Relaxed point defects in GeSn3O8 (Cmmm)

Each is one defect in a periodic cell, named by the atoms that it adds and removes. Nearby atoms may have rearranged, and its site needn't be the most stable one. Unless it was free, the lattice is the bulk crystal's, which may come from another functional.

One interstitial Ge atom (Ge9O64Sn24, charge +2), loosely relaxed in r2SCAN:
97
Lattice="6.5924 -6.6211 -6.2445 6.5924 6.6211 -6.2445 6.5924 -6.6211 6.2445" pbc="T T T"
O 13.181 -1.22 -11.033
O 11.934 -3.304 -9.359
O 11.185 0.139 -9.415
O 9.922 -4.697 -7.957
O 9.861 -1.878 -7.95
Sn 13.312 -3.258 -7.809
Sn 9.947 0.148 -7.836
O 16.465 -4.53 -7.71
O 13.139 -1.22 -7.704
O 9.826 2.121 -7.687
O 8.528 -6.582 -6.246
O 15.119 -6.598 -6.246
O 17.861 -6.569 -6.245
Ge 13.259 -6.548 -6.246
O 11.141 -6.184 -6.246
Ge 10.498 -4.274 -6.246
O 12.031 -3.343 -6.246
O 14.62 -3.257 -6.246
O 7.747 -3.228 -6.246
Ge 9.293 -2.319 -6.246
O 8.624 -0.382 -6.245
O 11.244 0.017 -6.246
O 7.969 3.38 -6.245
O 13.1 -7.811 -4.83
O 6.634 -5.35 -4.786
O 13.2 -5.328 -4.778
O 16.465 -4.53 -4.781
O 6.573 -1.243 -4.775
O 13.14 -1.22 -4.787
O 6.676 1.239 -4.828
O 9.826 2.12 -4.805
Sn 9.818 -6.721 -4.651
Sn 16.487 -6.588 -4.735
Sn 6.469 -3.311 -4.681
Sn 13.312 -3.258 -4.682
Sn 9.947 0.148 -4.654
Sn 6.582 3.328 -4.738
O 9.922 -4.697 -4.535
O 9.862 -1.879 -4.542
O 15.202 -6.517 -3.15
O 7.897 3.365 -3.18
Sn 9.89 -9.907 -3.106
O 14.437 -9.884 -3.116
O 8.587 -6.708 -3.071
O 11.164 -6.685 -3.099
Sn 6.59 -6.596 -3.123
Sn 13.182 -6.596 -3.125
O 5.29 -3.316 -3.066
O 7.845 -3.262 -3.131
Sn 9.89 -3.288 -3.052
O 11.934 -3.304 -3.132
O 14.49 -3.257 -3.067
O 4.572 -0.065 -3.148
Sn 6.589 0.025 -3.122
O 8.609 0.102 -3.096
O 11.185 0.138 -3.076
Sn 13.06 -9.932 -1.566
Sn 3.225 -0.1 -1.597
O 9.905 -8.665 -1.466
O 13.166 -7.864 -1.472
Sn 9.885 -6.608 -1.512
O 6.598 -5.349 -1.457
Sn 6.604 -3.279 -1.507
Sn 13.175 -3.293 -1.509
O 13.182 -1.221 -1.458
Sn 9.894 0.033 -1.512
O 6.609 1.293 -1.47
O 13.269 -5.382 -1.42
O 9.877 -4.544 -1.438
O 3.358 -2.07 -1.442
O 9.904 -2.03 -1.44
O 6.507 -1.189 -1.417
Ge 13.177 -13.221 -0.002
Ge 9.89 -9.908 -0.001
O 11.752 -9.934 -0.001
Ge 6.599 -6.59 -0.001
O 8.51 -6.626 -0.002
O 11.253 -6.596 -0.001
Ge 13.12 -6.646 -0.001
Ge 3.296 -3.286 -0.001
O 5.214 -3.331 -0.002
O 7.976 -3.254 -0.001
Ge 9.89 -3.286 -0.001
O 11.803 -3.315 -0.001
O 9.877 -4.544 1.435
O 3.357 -2.07 1.439
O 9.902 -2.03 1.437
O 9.904 -8.665 1.463
Sn 9.885 -6.608 1.51
O 6.597 -5.349 1.454
Sn 6.604 -3.279 1.505
Sn 9.89 -3.289 3.049
Sn 9.89 -9.907 3.102
O 8.586 -6.706 3.068
Sn 6.59 -6.596 3.12
O 5.29 -3.316 3.063
O 6.633 -5.35 4.783

One interstitial Sn atom (Ge8O64Sn25, charge +4), loosely relaxed in r2SCAN:
97
Lattice="6.5924 -6.6211 -6.2445 6.5924 6.6211 -6.2445 6.5924 -6.6211 6.2445" pbc="T T T"
O 13.258 -1.257 -11.025
O 11.201 0.003 -9.427
Sn 13.192 -0.015 -9.358
O 11.92 -3.239 -9.331
O 9.968 -4.632 -7.772
Sn 13.315 -3.237 -7.812
O 9.825 -1.891 -7.817
Sn 10.035 0.179 -7.841
O 16.558 -4.519 -7.711
O 13.229 -1.215 -7.69
O 9.949 2.147 -7.712
Ge 10.884 -4.568 -6.25
O 8.513 -6.57 -6.245
Ge 13.315 -6.595 -6.245
O 15.14 -6.498 -6.245
O 11.194 -6.4 -6.247
O 7.756 -3.631 -6.244
O 14.591 -3.363 -6.244
O 11.926 -3.183 -6.248
Sn 8.602 -1.906 -6.242
O 11.295 0.012 -6.246
O 8.616 0.107 -6.245
O 7.962 3.238 -6.245
O 6.83 -1.293 -4.901
O 13.219 -7.818 -4.812
O 6.522 -5.432 -4.776
O 13.068 -5.315 -4.822
O 16.561 -4.52 -4.78
O 13.224 -1.216 -4.802
O 6.516 1.236 -4.779
O 9.951 2.149 -4.779
Sn 9.785 -6.723 -4.65
Sn 16.495 -6.59 -4.733
O 9.974 -4.63 -4.723
Sn 6.411 -3.435 -4.679
Sn 13.31 -3.238 -4.679
O 9.826 -1.888 -4.67
Sn 10.037 0.182 -4.65
Sn 6.568 3.323 -4.732
O 11.886 -9.798 -3.178
O 7.845 -3.336 -3.18
O 11.92 -3.238 -3.159
O 7.887 3.265 -3.179
O 14.438 -9.956 -3.069
Sn 9.883 -9.887 -3.106
Sn 16.477 -9.868 -3.139
O 11.174 -6.732 -3.107
O 8.593 -6.56 -3.082
Sn 13.203 -6.609 -3.137
O 15.218 -6.463 -3.131
O 14.478 -3.354 -3.069
O 5.294 -3.177 -3.068
Sn 9.884 -3.249 -3.108
O 4.582 -0.111 -3.138
Sn 6.61 0.013 -3.11
O 11.201 0.01 -3.062
Sn 13.191 -0.015 -3.134
O 8.625 0.162 -3.116
Sn 13.007 -10.057 -1.57
Sn 3.188 -0.105 -1.597
O 9.801 -8.648 -1.465
Sn 9.876 -6.581 -1.518
O 13.112 -5.385 -1.47
O 6.544 -5.348 -1.48
O 9.932 -4.526 -1.476
Sn 6.624 -3.289 -1.513
Sn 13.162 -3.298 -1.514
O 9.84 -2.027 -1.456
O 13.259 -1.257 -1.466
Sn 9.901 0.031 -1.514
O 3.273 -2.066 -1.442
O 6.63 -1.196 -1.435
O 6.473 1.307 -1.424
O 13.421 -7.914 -1.346
Ge 9.87 -9.894 -0.002
O 11.743 -9.818 -0.003
O 11.238 -6.698 -0.002
Ge 6.62 -6.56 -0.001
O 8.517 -6.528 0
Ge 13.046 -6.515 -0.002
Ge 3.305 -3.288 -0.001
O 7.985 -3.321 0
Ge 9.888 -3.283 -0.001
O 11.799 -3.279 -0.002
O 5.236 -3.228 -0.003
O 11.266 -0.046 -0.002
Ge 13.165 -0.042 -0.001
O 3.274 -2.064 1.44
O 9.806 -8.649 1.461
Sn 9.878 -6.581 1.516
O 6.542 -5.348 1.477
O 9.933 -4.526 1.474
Sn 6.621 -3.29 1.51
O 9.841 -2.027 1.453
Sn 9.882 -9.889 3.103
O 8.592 -6.567 3.076
O 6.529 -5.432 4.773

One interstitial Sn atom (Ge8O64Sn25, charge +2), loosely relaxed in r2SCAN:
97
Lattice="6.5924 -6.6211 -6.2445 6.5924 6.6211 -6.2445 6.5924 -6.6211 6.2445" pbc="T T T"
O 13.228 -1.276 -11.049
O 11.232 0.105 -9.46
O 11.897 -3.265 -9.37
Sn 16.427 -3.264 -9.356
Sn 13.23 -0.055 -9.373
O 9.788 -1.81 -7.996
O 10.046 -4.66 -7.864
Sn 10.064 0.195 -7.865
Sn 13.238 -3.33 -7.808
O 16.494 -4.519 -7.71
O 13.191 -1.266 -7.708
O 9.909 2.151 -7.7
O 11.288 -6.593 -6.246
Ge 13.209 -6.611 -6.246
O 15.101 -6.568 -6.246
O 8.569 -6.548 -6.246
Ge 10.232 -3.819 -6.245
O 7.601 -3.609 -6.247
O 11.955 -3.351 -6.247
O 14.551 -3.323 -6.245
Ge 16.401 -3.286 -6.246
Sn 8.635 -1.939 -6.241
O 11.306 -0.013 -6.248
O 8.668 0.064 -6.246
O 7.95 3.251 -6.245
Ge 6.619 6.588 -6.246
O 6.816 -1.304 -4.911
O 13.238 -7.877 -4.783
O 6.567 -5.445 -4.771
O 13.161 -5.382 -4.77
O 16.497 -4.519 -4.783
O 13.187 -1.266 -4.784
O 6.547 1.216 -4.791
O 9.91 2.152 -4.793
Sn 9.939 -6.692 -4.697
Sn 16.478 -6.592 -4.743
Sn 6.345 -3.449 -4.677
Sn 13.237 -3.33 -4.685
Sn 6.558 3.306 -4.74
O 10.051 -4.662 -4.626
Sn 10.068 0.197 -4.63
O 9.792 -1.808 -4.495
O 7.808 -3.35 -3.186
O 4.627 -0.143 -3.181
O 7.848 3.286 -3.17
O 14.399 -9.973 -3.064
O 11.219 -6.765 -3.065
O 8.638 -6.633 -3.137
Sn 13.241 -6.646 -3.128
O 15.235 -6.415 -3.132
Sn 9.855 -3.276 -3.074
O 11.898 -3.266 -3.121
O 14.441 -3.333 -3.079
Sn 16.428 -3.264 -3.136
O 5.25 -3.239 -3.056
Sn 13.23 -0.056 -3.119
Sn 6.65 -0.024 -3.12
O 8.644 0.207 -3.118
O 11.234 0.109 -3.031
Sn 12.941 -10.071 -1.571
Sn 3.346 -0.07 -1.55
O 9.81 -8.657 -1.47
Sn 9.859 -6.606 -1.534
O 6.583 -5.39 -1.478
O 13.141 -5.403 -1.458
O 9.883 -4.552 -1.458
Sn 6.61 -3.322 -1.517
Sn 13.153 -3.315 -1.508
O 6.647 -1.256 -1.466
Sn 9.885 0.029 -1.506
O 6.57 1.239 -1.477
O 3.256 -2.062 -1.45
O 9.849 -2.04 -1.437
O 13.228 -1.276 -1.443
O 13.405 -7.924 -1.337
O 11.671 -9.848 -0.003
O 11.213 -6.689 -0.002
Ge 6.62 -6.624 -0.002
O 8.509 -6.603 -0.001
Ge 13.019 -6.545 -0.003
Ge 3.291 -3.264 -0.002
O 5.226 -3.281 -0.003
O 7.971 -3.339 -0.001
Ge 9.87 -3.294 -0.001
O 11.78 -3.336 -0.002
O 11.268 -0.003 -0.002
O 3.256 -2.061 1.446
O 9.849 -2.04 1.434
O 9.814 -8.658 1.466
Sn 9.861 -6.605 1.531
O 6.58 -5.391 1.473
O 9.883 -4.552 1.456
Sn 6.609 -3.322 1.513
O 8.638 -6.634 3.134
Sn 9.854 -3.275 3.072
O 5.25 -3.239 3.054
O 6.569 -5.445 4.768

One interstitial Sn atom (Ge8O64Sn25, charge +3, atomic moments summing to 0.9 μB), loosely relaxed in r2SCAN:
97
Lattice="6.5924 -6.6211 -6.2445 6.5924 6.6211 -6.2445 6.5924 -6.6211 6.2445" pbc="T T T"
O 13.259 -1.268 -11.044
O 11.222 -0.096 -9.427
Sn 13.232 -0.061 -9.365
O 11.89 -3.211 -9.337
O 9.996 -4.585 -7.752
Sn 13.261 -3.321 -7.801
Sn 10.101 0.169 -7.826
O 16.543 -4.551 -7.735
O 13.264 -1.263 -7.701
O 9.964 2.14 -7.717
O 9.785 -2.05 -7.593
O 11.301 -6.593 -6.246
Ge 13.218 -6.614 -6.246
O 15.115 -6.559 -6.246
O 8.545 -6.536 -6.247
O 7.829 -3.567 -6.247
Ge 10.216 -3.6 -6.245
O 14.579 -3.381 -6.246
O 11.946 -3.273 -6.246
Ge 16.436 -3.317 -6.246
Sn 8.252 -1.662 -6.248
O 11.343 -0.056 -6.246
O 8.664 0.248 -6.246
O 7.951 3.218 -6.246
Ge 6.612 6.568 -6.246
O 9.785 -2.051 -4.901
O 6.715 -1.264 -4.904
O 13.25 -7.871 -4.794
O 6.532 -5.456 -4.775
O 13.185 -5.374 -4.77
O 16.541 -4.551 -4.757
O 13.265 -1.264 -4.791
O 9.964 2.14 -4.775
Sn 9.934 -6.66 -4.726
Sn 16.48 -6.623 -4.734
O 9.996 -4.586 -4.738
Sn 6.396 -3.485 -4.667
Sn 13.261 -3.322 -4.691
Sn 10.1 0.17 -4.665
O 6.497 1.268 -4.742
Sn 6.562 3.342 -4.727
O 11.865 -9.836 -3.181
O 8.633 -6.567 -3.167
O 7.83 -3.315 -3.189
O 11.89 -3.21 -3.155
O 4.606 -0.107 -3.156
O 8.665 0.001 -3.188
O 7.862 3.249 -3.168
Sn 9.856 -9.874 -3.121
O 14.422 -9.937 -3.059
O 11.198 -6.729 -3.092
Sn 13.226 -6.643 -3.15
O 15.257 -6.62 -3.058
O 14.455 -3.372 -3.08
Sn 9.862 -3.292 -3.097
O 5.273 -3.217 -3.067
O 11.222 -0.1 -3.065
Sn 13.232 -0.062 -3.126
Sn 6.634 -0.022 -3.098
Sn 12.988 -10.108 -1.582
Sn 9.828 -6.614 -1.557
O 9.822 -8.672 -1.456
O 6.548 -5.385 -1.491
O 13.088 -5.352 -1.507
O 9.905 -4.562 -1.477
Sn 6.607 -3.312 -1.513
Sn 13.154 -3.279 -1.521
O 9.835 -2.064 -1.454
O 6.658 -1.25 -1.453
Sn 3.342 -0.039 -1.522
Sn 9.888 -0.002 -1.512
O 6.594 1.247 -1.478
O 3.239 -2.049 -1.448
O 13.26 -1.268 -1.448
O 13.306 -7.885 -1.344
O 11.745 -9.878 -0.002
O 11.143 -6.665 -0.002
Ge 6.652 -6.617 -0.002
O 8.51 -6.556 -0.002
Ge 12.876 -6.346 -0.002
O 7.973 -3.376 -0.001
Ge 3.292 -3.265 -0.002
O 5.224 -3.259 -0.002
Ge 9.871 -3.321 -0.002
O 11.786 -3.333 -0.002
O 11.271 -0.058 -0.001
O 3.238 -2.049 1.444
O 9.821 -8.672 1.453
O 6.547 -5.385 1.488
O 9.904 -4.562 1.474
Sn 6.606 -3.312 1.51
O 9.835 -2.064 1.451
Sn 9.828 -6.614 1.553
Sn 9.856 -9.874 3.117
Sn 9.862 -3.293 3.094
O 8.633 -6.567 3.164
O 6.531 -5.457 4.772

O in place of one Ge atom (Ge7O65Sn24, charge +2), loosely relaxed in r2SCAN:
96
Lattice="6.5924 -6.6211 -6.2445 6.5924 6.6211 -6.2445 6.5924 -6.6211 6.2445" pbc="T T T"
O 13.125 -1.329 -10.846
Sn 16.464 -3.306 -9.369
O 11.176 0.074 -9.376
Sn 13.189 -0.104 -9.285
Sn 13.172 -3.344 -7.757
Sn 9.898 0.007 -7.769
O 9.843 -4.578 -7.697
O 16.466 -4.551 -7.703
O 9.896 -2.072 -7.71
O 9.882 2.08 -7.706
O 13.173 -1.289 -7.644
O 17.787 -6.58 -6.258
O 7.961 -3.309 -6.253
Ge 6.602 0.036 -6.254
O 8.52 0.007 -6.251
Ge 9.873 3.321 -6.251
Ge 9.89 -3.307 -6.243
O 11.792 -3.338 -6.244
O 14.555 -3.324 -6.242
Ge 16.474 -3.317 -6.248
O 11.262 0.005 -6.243
Ge 13.178 -0.014 -6.211
O 7.959 3.339 -6.25
O 8.434 -6.519 -6.147
O 7.065 -6.277 -5.972
O 6.871 -5.432 -4.867
O 13.133 -7.874 -4.792
O 13.144 -5.395 -4.802
O 9.869 -4.57 -4.787
O 16.469 -4.566 -4.807
O 9.871 -2.069 -4.786
O 13.175 -1.261 -4.785
O 6.602 -1.192 -4.789
O 6.608 1.257 -4.795
O 9.874 2.084 -4.793
Sn 16.482 -6.641 -4.744
Sn 13.171 -3.323 -4.726
Sn 6.6 -3.191 -4.748
Sn 9.887 0.007 -4.727
Sn 6.58 3.294 -4.723
Sn 9.982 -6.609 -4.644
O 5.326 -3.392 -3.168
O 4.592 0 -3.164
O 11.891 -9.887 -3.143
O 14.451 -9.861 -3.147
O 8.627 -6.63 -3.112
O 11.197 -6.624 -3.061
Sn 13.214 -6.613 -3.13
O 15.228 -6.64 -3.136
O 11.89 -3.399 -3.145
O 14.461 -3.387 -3.148
O 7.846 -3.348 -3.148
Sn 9.88 -3.318 -3.127
Sn 16.476 -3.322 -3.135
Sn 6.606 0.027 -3.118
O 8.614 -0.002 -3.119
O 11.142 0.016 -3.129
Sn 13.17 -0.026 -3.104
O 5.3 3.242 -3.106
O 7.856 3.266 -3.104
O 13.198 -1.338 -1.615
Sn 3.345 0.001 -1.586
Sn 13.173 -9.871 -1.545
O 9.894 -8.687 -1.451
O 13.195 -7.84 -1.452
Sn 9.884 -6.624 -1.497
O 6.603 -5.406 -1.457
O 13.208 -5.369 -1.462
O 9.864 -4.567 -1.46
Sn 6.578 -3.337 -1.533
Sn 13.17 -3.319 -1.542
O 9.868 -2.081 -1.468
O 3.274 -2.041 -1.47
O 6.546 -1.265 -1.481
Sn 9.88 -0.009 -1.517
O 6.554 1.223 -1.444
O 11.82 -9.944 0.007
O 8.502 -6.639 0.007
O 11.272 -6.614 0.004
O 5.199 -3.312 -0.014
O 7.954 -3.316 -0.012
Ge 9.882 -3.322 -0.009
O 11.795 -3.341 -0.009
O 4.608 -0.008 -0.01
Ge 6.589 -0.029 -0.004
O 8.462 -0.035 -0.006
O 9.893 -2.082 1.449
O 9.901 -8.693 1.457
Sn 9.881 -6.628 1.509
O 6.591 -5.385 1.469
O 9.867 -4.566 1.453
Sn 6.578 -3.323 1.508
O 3.26 -2.031 1.451
O 8.624 -6.626 3.121
Sn 9.874 -3.32 3.117
O 6.625 -5.261 4.634

O in place of one Ge atom (Ge7O65Sn24, charge -2), loosely relaxed in r2SCAN:
96
Lattice="6.5924 -6.6211 -6.2445 6.5924 6.6211 -6.2445 6.5924 -6.6211 6.2445" pbc="T T T"
O 13.26 -1.388 -10.792
Sn 9.907 -3.303 -9.365
Sn 9.89 3.308 -9.365
O 11.126 -0.058 -9.333
Sn 13.173 -0.124 -9.34
Sn 13.2 -3.351 -7.757
O 16.571 -4.561 -7.694
O 9.885 -4.541 -7.719
O 9.891 -2.067 -7.678
O 13.204 -1.296 -7.65
Sn 9.887 -0.007 -7.742
O 9.933 2.046 -7.709
O 8.604 -6.594 -6.251
O 7.981 3.231 -6.255
Ge 9.881 3.305 -6.251
O 14.585 -3.351 -6.239
O 7.946 -3.327 -6.232
Ge 9.882 -3.339 -6.244
O 11.817 -3.341 -6.243
O 8.512 0.011 -6.234
O 11.264 -0.024 -6.235
Ge 13.191 -0.012 -6.229
O 17.889 -6.663 -6.106
O 13.247 -7.871 -4.803
Sn 9.859 -6.64 -4.757
O 13.238 -5.397 -4.796
O 9.9 -4.552 -4.791
O 16.525 -4.563 -4.785
O 9.875 -2.069 -4.785
O 13.194 -1.273 -4.808
O 6.601 -1.205 -4.782
O 6.589 1.243 -4.785
O 9.932 2.048 -4.79
Sn 16.414 -6.619 -4.662
O 6.213 -5.331 -4.672
Sn 13.191 -3.33 -4.722
Sn 6.565 -3.225 -4.744
Sn 9.888 -0.007 -4.717
Sn 6.618 3.304 -4.71
O 11.905 -9.729 -3.176
O 14.502 -9.735 -3.176
O 11.901 -3.462 -3.158
O 7.86 -3.371 -3.157
O 14.481 -3.424 -3.15
O 11.14 -6.641 -3.144
Sn 13.154 -6.626 -3.13
O 15.176 -6.607 -3.079
O 8.603 -6.522 -3.119
O 5.322 -3.251 -3.122
Sn 9.897 -3.327 -3.133
O 4.589 0 -3.108
Sn 6.602 0.023 -3.107
O 8.624 -0.002 -3.108
O 11.153 -0.006 -3.149
Sn 13.216 -0.047 -3.101
O 7.902 3.136 -3.079
O 5.323 3.191 -3.088
O 13.113 -1.356 -1.66
Sn 13.205 -9.904 -1.576
O 9.848 -8.682 -1.473
Sn 9.876 -6.612 -1.536
O 6.57 -5.411 -1.477
O 13.167 -5.37 -1.47
O 9.884 -4.549 -1.459
Sn 6.601 -3.341 -1.531
Sn 13.185 -3.285 -1.534
O 3.31 -2.092 -1.469
O 9.928 -2.056 -1.465
O 6.65 -1.274 -1.481
Sn 3.27 -0.005 -1.508
Sn 9.953 0.008 -1.529
O 13.193 -7.843 -1.448
O 6.636 1.22 -1.436
Ge 9.905 -9.923 -0.004
O 11.814 -9.858 -0.028
O 8.526 -6.622 -0.003
O 11.259 -6.622 -0.011
Ge 13.182 -6.581 -0.014
O 11.815 -3.365 0.012
O 5.233 -3.306 -0.009
O 7.989 -3.315 -0.02
Ge 9.923 -3.312 0.003
O 4.733 -0.027 -0.008
Ge 6.603 -0.034 -0.004
O 8.566 -0.01 -0.018
O 12.631 -12.545 0.275
O 6.605 -5.386 1.43
O 9.904 -8.691 1.453
Sn 9.908 -6.618 1.524
O 9.874 -4.555 1.464
Sn 6.612 -3.328 1.515
O 3.27 -2.093 1.457
O 9.927 -2.055 1.45
O 8.66 -6.678 3.087
Sn 3.317 -3.32 3.112
O 6.627 -5.185 4.383

O in place of one Ge atom (Ge7O65Sn24, charge -4), loosely relaxed in r2SCAN:
96
Lattice="6.5924 -6.6211 -6.2445 6.5924 6.6211 -6.2445 6.5924 -6.6211 6.2445" pbc="T T T"
O 13.309 -1.39 -10.842
O 11.093 -0.361 -9.29
Sn 13.161 -0.164 -9.345
Sn 13.19 -3.364 -7.771
Sn 9.852 -0.03 -7.774
O 9.975 2.029 -7.751
O 9.899 -4.547 -7.742
O 16.514 -4.546 -7.723
O 9.906 -2.082 -7.689
O 13.23 -1.31 -7.641
O 14.568 -3.359 -6.257
Ge 9.874 -3.327 -6.267
O 11.813 -3.337 -6.253
O 7.998 -3.137 -6.296
O 11.252 -0.034 -6.252
O 7.989 3.185 -6.275
Ge 9.882 3.294 -6.269
O 15.079 -6.613 -6.242
O 8.51 0.018 -6.247
Ge 13.18 -0.01 -6.224
O 6.983 -5.189 -5.132
O 13.203 -7.888 -4.801
Sn 9.824 -6.642 -4.775
O 13.17 -5.383 -4.807
O 9.879 -4.554 -4.816
O 16.469 -4.54 -4.794
O 9.908 -2.073 -4.784
O 13.193 -1.262 -4.794
O 6.616 -1.218 -4.811
O 6.579 1.234 -4.796
O 9.929 2.037 -4.806
Sn 16.591 -6.622 -4.744
Sn 6.606 -3.266 -4.748
Sn 13.192 -3.321 -4.731
Sn 9.898 -0.02 -4.724
Sn 6.613 3.303 -4.733
O 5.786 -5.337 -4.211
O 11.901 -9.774 -3.17
O 14.489 -9.78 -3.171
O 11.142 -6.643 -3.167
Sn 13.18 -6.624 -3.163
O 15.206 -6.582 -3.164
O 11.895 -3.468 -3.17
O 14.483 -3.457 -3.164
O 11.142 -0.015 -3.152
Sn 16.498 -9.904 -3.14
O 8.603 -6.559 -3.116
O 7.868 -3.291 -3.12
Sn 9.889 -3.345 -3.145
O 5.318 -3.03 -3.13
O 4.586 -0.016 -3.137
Sn 6.6 -0.022 -3.124
O 8.617 -0.006 -3.123
Sn 13.194 -0.016 -3.053
O 7.891 3.14 -3.1
O 5.321 3.208 -3.112
Sn 9.901 3.289 -3.142
O 13.186 -1.396 -1.691
Sn 13.198 -9.931 -1.551
Sn 13.186 -3.311 -1.552
O 9.841 -8.683 -1.487
O 13.184 -7.846 -1.485
Sn 9.884 -6.632 -1.55
O 13.17 -5.386 -1.485
O 9.888 -4.584 -1.472
Sn 6.573 -3.35 -1.548
O 3.289 -2.111 -1.484
O 9.876 -2.112 -1.497
O 6.639 -1.276 -1.474
Sn 3.3 -0.012 -1.532
Sn 9.918 -0.023 -1.508
O 6.586 1.217 -1.477
O 6.555 -5.42 -1.449
O 2.036 -0.041 -0.063
Ge 9.902 -9.942 -0.021
O 11.799 -9.837 -0.017
O 8.52 -6.611 -0.014
O 11.259 -6.637 -0.02
Ge 13.179 -6.608 -0.025
O 7.963 -3.351 -0.03
O 11.812 -3.381 -0.012
O 5.218 -3.31 -0.012
Ge 9.905 -3.321 -0.02
O 4.734 -0.038 -0.015
Ge 6.613 -0.029 -0.009
O 11.191 -0.049 -0.039
O 9.848 -8.678 1.426
O 6.587 -5.385 1.45
O 3.267 -2.107 1.448
O 9.88 -2.098 1.419
Sn 9.89 -6.621 1.508
O 9.881 -4.57 1.451
Sn 6.606 -3.327 1.511
Sn 9.901 -9.927 3.092
O 8.651 -6.649 3.081
O 6.602 -5.219 4.505

O in place of one Ge atom (Ge7O65Sn24, charge -1, atomic moments summing to 0.9 μB), loosely relaxed in r2SCAN:
96
Lattice="6.5924 -6.6211 -6.2445 6.5924 6.6211 -6.2445 6.5924 -6.6211 6.2445" pbc="T T T"
O 13.261 -1.374 -10.787
Sn 9.911 -3.306 -9.363
Sn 9.892 3.303 -9.367
Sn 13.177 -0.121 -9.312
O 11.139 -0.021 -9.343
Sn 13.201 -3.352 -7.756
O 16.555 -4.566 -7.696
O 9.892 -4.54 -7.714
O 9.885 -2.06 -7.689
Sn 9.887 -0.001 -7.743
O 9.929 2.051 -7.706
O 13.207 -1.295 -7.642
O 7.981 3.251 -6.253
Ge 9.883 3.311 -6.251
O 8.593 -6.603 -6.248
O 7.952 -3.316 -6.238
Ge 9.894 -3.331 -6.246
O 11.82 -3.333 -6.245
O 14.584 -3.346 -6.24
O 8.506 0.015 -6.238
O 11.269 -0.022 -6.237
Ge 13.191 -0.014 -6.216
O 17.904 -6.595 -6.146
O 19.308 -6.174 -5.985
O 13.253 -7.87 -4.791
Sn 9.857 -6.636 -4.757
O 6.269 -5.392 -4.801
O 13.238 -5.395 -4.805
O 9.902 -4.55 -4.796
O 16.52 -4.566 -4.788
Sn 6.58 -3.213 -4.751
O 9.879 -2.063 -4.786
O 13.193 -1.269 -4.797
O 6.587 -1.201 -4.787
O 6.576 1.25 -4.784
O 9.928 2.052 -4.794
Sn 16.41 -6.615 -4.655
Sn 13.192 -3.327 -4.724
Sn 9.889 -0.002 -4.728
Sn 6.617 3.305 -4.713
O 11.916 -9.795 -3.16
O 14.489 -9.825 -3.159
O 7.861 -3.382 -3.164
O 11.907 -3.441 -3.156
O 14.48 -3.416 -3.151
O 11.137 -6.64 -3.144
Sn 13.15 -6.598 -3.131
O 15.175 -6.61 -3.075
O 8.6 -6.513 -3.117
O 5.334 -3.325 -3.145
Sn 9.902 -3.328 -3.138
Sn 13.203 -0.052 -3.097
O 4.573 -0.005 -3.106
Sn 6.584 0.024 -3.112
O 8.605 -0.003 -3.136
O 11.149 0.019 -3.142
O 5.327 3.215 -3.091
O 7.897 3.153 -3.084
Sn 13.202 -9.866 -1.56
O 13.124 -1.335 -1.638
Sn 9.897 0.007 -1.563
O 9.862 -8.683 -1.472
O 13.184 -7.829 -1.456
Sn 9.877 -6.609 -1.53
O 6.574 -5.41 -1.466
O 13.162 -5.357 -1.467
O 9.891 -4.543 -1.459
Sn 6.605 -3.342 -1.534
Sn 13.189 -3.274 -1.534
O 3.319 -2.089 -1.477
O 9.921 -2.048 -1.471
O 6.652 -1.275 -1.485
Sn 3.266 -0.003 -1.5
O 6.639 1.215 -1.437
Ge 9.896 -9.923 -0.003
O 11.816 -9.891 -0.023
O 8.521 -6.615 0.002
O 11.256 -6.618 -0.009
Ge 13.177 -6.57 -0.012
O 5.235 -3.305 -0.014
O 7.99 -3.318 -0.018
Ge 9.922 -3.306 0
O 11.817 -3.328 0.01
O 4.728 -0.032 -0.006
Ge 6.59 -0.037 -0.004
O 8.581 -0.009 -0.015
O 9.906 -8.689 1.457
Sn 9.9 -6.613 1.524
O 6.596 -5.386 1.461
O 9.887 -4.545 1.461
Sn 6.608 -3.322 1.505
O 3.286 -2.089 1.463
O 9.923 -2.044 1.456
O 8.642 -6.625 3.096
Sn 3.313 -3.321 3.112
O 6.589 -5.213 4.522
